Relaxed structures from a DFT study of gaseous BMe; name: methylboron

They can include metastable forms and fragments. An ion may have rearranged or come apart. Learned potentials proposed many of the starting structures.

The neutral form of BMe (1 B, 1 C and 3 H atoms, singlet), relaxed in ωB97X-D3(BJ):
5
pbc="F F F"
B 0.418 -0.849 1.106
C -0.024 0.048 -0.063
H -1.007 0.487 0.152
H -0.091 -0.544 -0.985
H 0.704 0.857 -0.21

The cation of BMe (1 B, 1 C and 3 H atoms, charge +1, doublet), relaxed in ωB97X-D3(BJ):
5
pbc="F F F"
B 0.402 -0.816 1.061
C -0.025 0.05 -0.064
H -1.013 0.477 0.173
H -0.083 -0.564 -0.977
H 0.718 0.854 -0.192
